Relaxed crystal structures

Au4Ga3Sb3 (P3m1), relaxed in r2SCAN:
{"group": "P3m1", "cell": {"a": 4.416, "c": 13.113}, "sites": [["Au", "1a", 0, 0, 0], ["Au", "1a", 0, 0, 0.2294], ["Au", "1b", "1/3", "2/3", 0.4874], ["Au", "1b", "1/3", "2/3", 0.7116], ["Ga", "1a", 0, 0, 0.4259], ["Ga", "1a", 0, 0, 0.7748], ["Ga", "1b", "1/3", "2/3", 0.2903], ["Sb", "1b", "1/3", "2/3", 0.9207], ["Sb", "1c", "2/3", "1/3", 0.1266], ["Sb", "1c", "2/3", "1/3", 0.5954]]}

AuGaTe (P21/c), relaxed in r2SCAN:
{"group": "P2_1/c", "cell": {"a": 6.757, "b": 6.577, "c": 7.691, "beta": 114.74}, "sites": [["Au", "4e", 0.2337, 0.2426, 0.2488], ["Ga", "4e", 0.1212, 0.6036, 0.7995], ["Te", "4e", 0.3496, 0.6247, 0.1901]]}

AuGaTe (P-3m1), relaxed in r2SCAN:
{"group": "P-3m1", "cell": {"a": 4.058, "c": 12.541}, "sites": [["Au", "2d", "1/3", "2/3", 0.0569], ["Ga", "2d", "1/3", "2/3", 0.2478], ["Te", "2d", "2/3", "1/3", 0.3489]]}

ZrAuGa2 (P4/mmm), relaxed in PBEsol:
{"group": "P4/mmm", "cell": {"a": 4.168, "c": 3.934}, "sites": [["Zr", "1a", 0, 0, 0], ["Au", "1c", 0.5, 0.5, 0], ["Ga", "2e", 0, 0.5, 0.5]]}

Dy2Au3Ga5 (Cmc21), relaxed in r2SCAN:
{"group": "Cmc2_1", "cell": {"a": 4.351, "b": 24.853, "c": 6.992}, "sites": [["Dy", "4a", 0, 0.0174, 0], ["Dy", "4a", 0, 0.3252, 0.0098], ["Au", "4a", 0, 0.1073, 0.7305], ["Au", "4a", 0, 0.278, 0.52], ["Au", "4a", 0, 0.4478, 0.7846], ["Ga", "4a", 0, 0.1043, 0.3446], ["Ga", "4a", 0, 0.2066, 0.2244], ["Ga", "4a", 0, 0.2076, 0.8133], ["Ga", "4a", 0, 0.3827, 0.4815], ["Ga", "4a", 0, 0.45, 0.1741]]}

Dy2Au3Ga5 (Ibam), relaxed in r2SCAN:
{"group": "Ibam", "cell": {"a": 10.942, "b": 11.757, "c": 5.972}, "sites": [["Dy", "8j", 0.252, 0.376, 0], ["Au", "8j", 0.1349, 0.1293, 0], ["Au", "4b", 0.5, 0, 0.25], ["Ga", "4a", 0, 0, 0.25], ["Ga", "8g", 0, 0.2559, 0.25], ["Ga", "8j", 0.3587, 0.122, 0]]}

Au2Ga2Sb (P63/mmc), relaxed in r2SCAN:
{"group": "P6_3/mmc", "cell": {"a": 4.324, "c": 12.965}, "sites": [["Au", "4f", "1/3", "2/3", 0.1339], ["Sb", "2b", 0, 0, 0.25], ["Ga", "4f", "1/3", "2/3", 0.5667]]}
